Relaxed structures from a DFT study of EtCpH adsorbed on Si-terminated IrSi(011) (axes b < a < c)

They can include metastable forms and reference structures, such as a clean host or a free molecule. Learned potentials proposed many of the starting structures, and made any amorphous part.

A slab (C7H10Ir48Si48), relaxed in rev-vdW-DF2 with the first 48 atoms held:
113
Lattice="13.176 0 0 -5.5698 11.9409 0 0 0 25" pbc="T T F"
Si 6.923 2.416 6
Si -0.296 2.818 6
Si 2.237 5.401 6
Si 8.194 5.803 6
Si -2.449 8.386 6
Si 3.507 8.788 6
Si 6.04 11.371 6
Si -1.179 11.774 6
Ir 0.398 0.6 6.788
Ir 4.62 2.107 6.788
Ir 8.888 3.585 6.788
Ir -0.066 5.092 6.788
Ir 4.201 6.571 6.788
Ir 8.423 8.078 6.788
Ir -0.485 9.556 6.788
Ir 3.737 11.063 6.788
Ir 6.696 0.194 7.05
Ir 10.963 1.672 7.05
Ir 2.009 3.179 7.05
Ir 6.277 4.657 7.05
Ir -2.677 6.164 7.05
Ir 1.59 7.643 7.05
Ir 5.812 9.15 7.05
Ir -3.096 10.628 7.05
Si 2.703 0.961 7.837
Si 8.66 1.364 7.837
Si 11.193 3.947 7.837
Si 3.973 4.349 7.837
Si 6.506 6.932 7.837
Si -0.713 7.334 7.837
Si 1.82 9.917 7.837
Si 7.777 10.319 7.837
Si 12.434 0.724 8.916
Si 5.215 1.126 8.916
Si 7.747 3.709 8.916
Si 0.528 4.111 8.916
Si 3.061 6.694 8.916
Si 9.018 7.096 8.916
Si -1.625 9.68 8.916
Si 4.331 10.082 8.916
Ir 10.131 0.415 9.704
Ir 1.222 1.894 9.704
Ir 5.444 3.401 9.704
Ir 9.712 4.879 9.704
Ir 0.758 6.386 9.704
Ir 5.025 7.864 9.704
Ir -3.929 9.371 9.704
Ir 0.339 10.849 9.704
Ir 7.531 1.517 9.939
Ir -1.369 2.978 9.885
Ir 2.833 4.486 9.905
Ir 7.116 5.957 9.899
Ir -1.85 7.472 9.909
Ir 2.426 8.95 9.915
Ir 6.637 10.455 9.908
Ir -2.257 11.93 9.911
Si 3.505 2.268 10.728
Si 9.508 2.674 10.718
Si -1.187 5.257 10.728
Si 4.805 5.646 10.722
Si 7.319 8.233 10.726
Si 0.134 8.616 10.746
Si -4.552 11.598 10.722
Si 2.626 11.225 10.76
Si 0.099 2.093 11.854
Si 6.085 2.433 11.86
Si 8.616 5.023 11.918
Si 1.444 5.473 11.882
Si 3.887 8.102 11.886
Si -3.236 8.416 11.881
Si -0.777 11.059 11.887
Si 5.212 11.421 11.899
Ir 10.952 1.834 12.447
Ir 6.25 4.802 12.513
Ir 6.825 0.216 12.578
Ir 2.145 3.242 12.565
Ir -2.538 6.185 12.568
Ir 1.589 7.802 12.605
Ir 5.965 9.206 12.564
Ir -3.097 10.768 12.566
Ir -0.49 4.27 12.748
Ir 4.172 1.31 12.789
Ir 8.267 2.774 12.774
Ir 3.669 5.849 12.792
Ir 7.998 7.254 12.771
Ir -1.015 8.816 12.796
Ir 3.313 10.291 12.807
Ir 7.467 11.799 12.771
Si 1.834 1.02 13.401
Si 4.385 3.604 13.398
Si -0.306 6.558 13.402
Si 5.66 6.997 13.384
Si 8.208 9.55 13.394
Si 0.963 9.986 13.445
Si 9.168 0.628 13.625
Si 10.436 3.923 13.584
C 8.326 3.47 15.007
H 7.654 4.329 15.031
C 7.889 2.144 15.125
H 6.84 1.844 15.164
C 9.797 3.589 15.357
C 9.023 1.208 15.472
H 11.157 1.839 15.587
H 4.491 10.539 15.703
C 10.16 2.177 15.907
H 10.012 4.401 16.067
H 2.209 11.516 16.134
C 8.687 0.104 16.472
C 4.255 11.042 16.656
H 10.159 2.222 17.013
H 5.175 11.535 17.008
H 8.432 0.571 17.444
H 3.986 10.267 17.388

A slab (C7H10Ir48Si48), relaxed in rev-vdW-DF2 with the first 48 atoms held:
113
Lattice="13.176 0 0 -5.5698 11.9409 0 0 0 25" pbc="T T F"
Si 6.923 2.416 6
Si -0.296 2.818 6
Si 2.237 5.401 6
Si 8.194 5.803 6
Si -2.449 8.386 6
Si 3.507 8.788 6
Si 6.04 11.371 6
Si -1.179 11.774 6
Ir 0.398 0.6 6.788
Ir 4.62 2.107 6.788
Ir 8.888 3.585 6.788
Ir -0.066 5.092 6.788
Ir 4.201 6.571 6.788
Ir 8.423 8.078 6.788
Ir -0.485 9.556 6.788
Ir 3.737 11.063 6.788
Ir 6.696 0.194 7.05
Ir 10.963 1.672 7.05
Ir 2.009 3.179 7.05
Ir 6.277 4.657 7.05
Ir -2.677 6.164 7.05
Ir 1.59 7.643 7.05
Ir 5.812 9.15 7.05
Ir -3.096 10.628 7.05
Si 2.703 0.961 7.837
Si 8.66 1.364 7.837
Si 11.193 3.947 7.837
Si 3.973 4.349 7.837
Si 6.506 6.932 7.837
Si -0.713 7.334 7.837
Si 1.82 9.917 7.837
Si 7.777 10.319 7.837
Si 12.434 0.724 8.916
Si 5.215 1.126 8.916
Si 7.747 3.709 8.916
Si 0.528 4.111 8.916
Si 3.061 6.694 8.916
Si 9.018 7.096 8.916
Si -1.625 9.68 8.916
Si 4.331 10.082 8.916
Ir 10.131 0.415 9.704
Ir 1.222 1.894 9.704
Ir 5.444 3.401 9.704
Ir 9.712 4.879 9.704
Ir 0.758 6.386 9.704
Ir 5.025 7.864 9.704
Ir -3.929 9.371 9.704
Ir 0.339 10.849 9.704
Ir 7.528 1.505 9.916
Ir -1.366 2.989 9.941
Ir 2.832 4.489 9.899
Ir 7.11 5.956 9.908
Ir -1.851 7.482 9.885
Ir 2.425 8.946 9.909
Ir 6.638 10.461 9.911
Ir -2.26 11.926 9.905
Si 3.529 2.263 10.721
Si -1.156 5.271 10.718
Si 4.808 5.636 10.727
Si 7.307 8.24 10.722
Si 0.136 8.61 10.726
Si 2.624 11.227 10.745
Si -4.554 11.597 10.73
Si 9.505 2.646 10.764
Si 0.074 2.065 11.86
Si 6.141 2.471 11.887
Si 8.586 5.073 11.899
Si 1.351 5.454 11.916
Si 3.867 8.089 11.881
Si -3.273 8.438 11.854
Si -0.78 11.087 11.881
Si 5.223 11.438 11.888
Ir -2.53 6.221 12.447
Ir 2.151 3.215 12.51
Ir 6.841 0.261 12.603
Ir 10.929 1.802 12.586
Ir 6.263 4.821 12.566
Ir 1.549 7.776 12.564
Ir 5.939 9.209 12.566
Ir -3.097 10.777 12.568
Ir -1.051 8.825 12.746
Ir 4.192 1.321 12.793
Ir 8.366 2.875 12.812
Ir -0.54 4.188 12.774
Ir 3.634 5.837 12.772
Ir 7.977 7.277 12.771
Ir 3.292 10.271 12.796
Ir 7.471 11.799 12.79
Si 9.085 0.617 13.445
Si 1.855 1.02 13.398
Si 4.388 3.611 13.383
Si 5.625 6.999 13.394
Si 8.197 9.556 13.401
Si 0.948 9.959 13.393
Si 10.303 4.098 13.631
Si -0.422 6.633 13.584
H 1.136 4.288 15.013
C 0.073 4.537 14.987
C -0.942 3.578 15.123
H -0.77 2.502 15.169
C -0.413 5.926 15.376
C 10.919 4.233 15.455
H -2.582 6.422 15.62
C -1.854 5.653 15.92
H 1.497 6.785 15.902
H -0.235 8.66 15.924
H 10.3 3.674 16.17
C 0.502 6.655 16.364
C -0.048 8.013 16.796
H -1.799 5.657 17.025
H 0.649 6.012 17.254
H -1.001 7.911 17.337
H 0.66 8.534 17.457

A slab (C7H10Ir48Si48), relaxed in rev-vdW-DF2 with the first 48 atoms held:
113
Lattice="13.176 0 0 -5.5698 11.9409 0 0 0 25" pbc="T T F"
Si 6.923 2.416 6
Si -0.296 2.818 6
Si 2.237 5.401 6
Si 8.194 5.803 6
Si -2.449 8.386 6
Si 3.507 8.788 6
Si 6.04 11.371 6
Si -1.179 11.774 6
Ir 0.398 0.6 6.788
Ir 4.62 2.107 6.788
Ir 8.888 3.585 6.788
Ir -0.066 5.092 6.788
Ir 4.201 6.571 6.788
Ir 8.423 8.078 6.788
Ir -0.485 9.556 6.788
Ir 3.737 11.063 6.788
Ir 6.696 0.194 7.05
Ir 10.963 1.672 7.05
Ir 2.009 3.179 7.05
Ir 6.277 4.657 7.05
Ir -2.677 6.164 7.05
Ir 1.59 7.643 7.05
Ir 5.812 9.15 7.05
Ir -3.096 10.628 7.05
Si 2.703 0.961 7.837
Si 8.66 1.364 7.837
Si 11.193 3.947 7.837
Si 3.973 4.349 7.837
Si 6.506 6.932 7.837
Si -0.713 7.334 7.837
Si 1.82 9.917 7.837
Si 7.777 10.319 7.837
Si 12.434 0.724 8.916
Si 5.215 1.126 8.916
Si 7.747 3.709 8.916
Si 0.528 4.111 8.916
Si 3.061 6.694 8.916
Si 9.018 7.096 8.916
Si -1.625 9.68 8.916
Si 4.331 10.082 8.916
Ir 10.131 0.415 9.704
Ir 1.222 1.894 9.704
Ir 5.444 3.401 9.704
Ir 9.712 4.879 9.704
Ir 0.758 6.386 9.704
Ir 5.025 7.864 9.704
Ir -3.929 9.371 9.704
Ir 0.339 10.849 9.704
Ir 7.52 1.515 9.909
Ir -1.375 2.978 9.912
Ir 2.84 4.489 9.908
Ir -1.85 7.477 9.912
Ir 2.43 8.949 9.91
Ir 6.64 10.467 9.91
Ir -2.261 11.934 9.912
Ir 7.115 5.957 9.972
Si 3.517 2.276 10.746
Si 9.514 2.649 10.727
Si -1.185 5.263 10.745
Si 4.853 5.617 10.745
Si 7.284 8.276 10.735
Si 0.126 8.629 10.74
Si 2.626 11.235 10.733
Si -4.552 11.607 10.757
Si 0.094 2.136 11.887
Si 6.091 2.577 11.922
Si 8.615 5.137 11.858
Si 1.425 5.482 11.864
Si 3.94 8.11 11.892
Si -3.239 8.487 11.891
Si -0.787 11.12 11.887
Si 5.259 11.456 11.885
Ir 2.134 3.267 12.545
Ir 6.835 0.312 12.565
Ir 10.979 1.847 12.596
Ir -2.532 6.272 12.603
Ir 1.613 7.822 12.559
Ir 5.95 9.249 12.607
Ir -3.077 10.822 12.611
Ir 3.671 5.842 12.698
Ir 7.979 7.335 12.737
Ir 4.199 1.389 12.805
Ir 8.391 2.875 12.775
Ir -0.497 4.342 12.806
Ir 6.384 4.859 12.766
Ir -0.995 8.864 12.808
Ir 3.302 10.304 12.796
Ir 7.49 11.838 12.815
Si 9.093 0.637 13.405
Si 1.858 1.074 13.42
Si 10.353 4.046 13.409
Si -0.271 6.628 13.409
Si 8.204 9.589 13.425
Si 0.978 10.03 13.394
Si 4.27 3.68 13.638
Si 5.566 7.062 13.622
H 6.968 3.208 15.017
C 6.332 4.096 14.973
C 6.832 5.413 14.984
H 7.899 5.647 15.044
C 4.885 4.052 15.408
C 5.773 6.41 15.436
H 3.617 5.87 15.657
C 4.613 5.493 15.935
H 4.913 9.047 15.859
H 4.674 3.265 16.145
H 7.161 7.937 16.068
C 6.253 7.44 16.455
C 5.191 8.492 16.771
H 4.655 5.467 17.04
H 4.277 8.033 17.176
H 6.556 6.915 17.382
H 5.559 9.219 17.509

A slab (C7H10Ir48Si48), relaxed in rev-vdW-DF2 with the first 48 atoms held:
113
Lattice="13.176 0 0 -5.5698 11.9409 0 0 0 25" pbc="T T F"
Si 6.923 2.416 6
Si -0.296 2.818 6
Si 2.237 5.401 6
Si 8.194 5.803 6
Si -2.449 8.386 6
Si 3.507 8.788 6
Si 6.04 11.371 6
Si -1.179 11.774 6
Ir 0.398 0.6 6.788
Ir 4.62 2.107 6.788
Ir 8.888 3.585 6.788
Ir -0.066 5.092 6.788
Ir 4.201 6.571 6.788
Ir 8.423 8.078 6.788
Ir -0.485 9.556 6.788
Ir 3.737 11.063 6.788
Ir 6.696 0.194 7.05
Ir 10.963 1.672 7.05
Ir 2.009 3.179 7.05
Ir 6.277 4.657 7.05
Ir -2.677 6.164 7.05
Ir 1.59 7.643 7.05
Ir 5.812 9.15 7.05
Ir -3.096 10.628 7.05
Si 2.703 0.961 7.837
Si 8.66 1.364 7.837
Si 11.193 3.947 7.837
Si 3.973 4.349 7.837
Si 6.506 6.932 7.837
Si -0.713 7.334 7.837
Si 1.82 9.917 7.837
Si 7.777 10.319 7.837
Si 12.434 0.724 8.916
Si 5.215 1.126 8.916
Si 7.747 3.709 8.916
Si 0.528 4.111 8.916
Si 3.061 6.694 8.916
Si 9.018 7.096 8.916
Si -1.625 9.68 8.916
Si 4.331 10.082 8.916
Ir 10.131 0.415 9.704
Ir 1.222 1.894 9.704
Ir 5.444 3.401 9.704
Ir 9.712 4.879 9.704
Ir 0.758 6.386 9.704
Ir 5.025 7.864 9.704
Ir -3.929 9.371 9.704
Ir 0.339 10.849 9.704
Ir 7.519 1.518 9.892
Ir -1.374 2.976 9.902
Ir 2.832 4.483 9.912
Ir 7.112 5.953 9.904
Ir -1.849 7.469 9.912
Ir 6.633 10.456 9.9
Ir -2.267 11.925 9.912
Ir 2.445 8.971 9.964
Si 3.503 2.266 10.729
Si 9.51 2.648 10.71
Si -1.184 5.253 10.741
Si 4.82 5.618 10.726
Si 7.328 8.231 10.72
Si 0.116 8.619 10.745
Si 2.623 11.266 10.689
Si -4.565 11.601 10.728
Si 0.075 2.1 11.875
Si 6.092 2.441 11.86
Si 8.584 5.096 11.879
Si 1.419 5.423 11.884
Si 3.876 7.991 11.859
Si -3.244 8.428 11.886
Si -0.818 11.043 11.88
Si 5.17 11.407 11.914
Ir 6.835 0.215 12.462
Ir 10.93 1.799 12.529
Ir 1.546 7.739 12.546
Ir 5.939 9.169 12.515
Ir 2.133 3.218 12.583
Ir 6.272 4.784 12.559
Ir -2.545 6.213 12.593
Ir -3.119 10.772 12.579
Ir 8.323 2.829 12.728
Ir 3.26 10.121 12.711
Ir 4.164 1.293 12.777
Ir -0.526 4.275 12.785
Ir 3.666 5.798 12.788
Ir 7.983 7.274 12.785
Ir -1.016 8.827 12.817
Ir 7.437 11.792 12.772
Si 1.815 1.011 13.412
Si 4.396 3.567 13.412
Si 10.308 3.967 13.401
Si -0.299 6.555 13.424
Si 5.652 6.965 13.405
Si 8.176 9.56 13.387
Si 8.995 0.636 13.523
Si 0.954 10.008 13.471
C 3.54 10.391 14.912
H 4.507 9.906 15.086
C 3.431 11.874 15.291
H 6.952 0.81 15.515
H 2.236 8.65 15.516
C 2.35 9.735 15.488
H 9.845 0.288 15.898
H -0.361 8.438 15.874
C 7.631 0.087 16.005
C 1.464 10.642 16.028
H -0.634 10.934 16.169
C 0.16 10.382 16.711
C -0.233 8.915 16.859
H 7.756 0.436 17.047
H 0.527 8.348 17.418
H -1.189 8.824 17.393
H 0.208 10.869 17.703
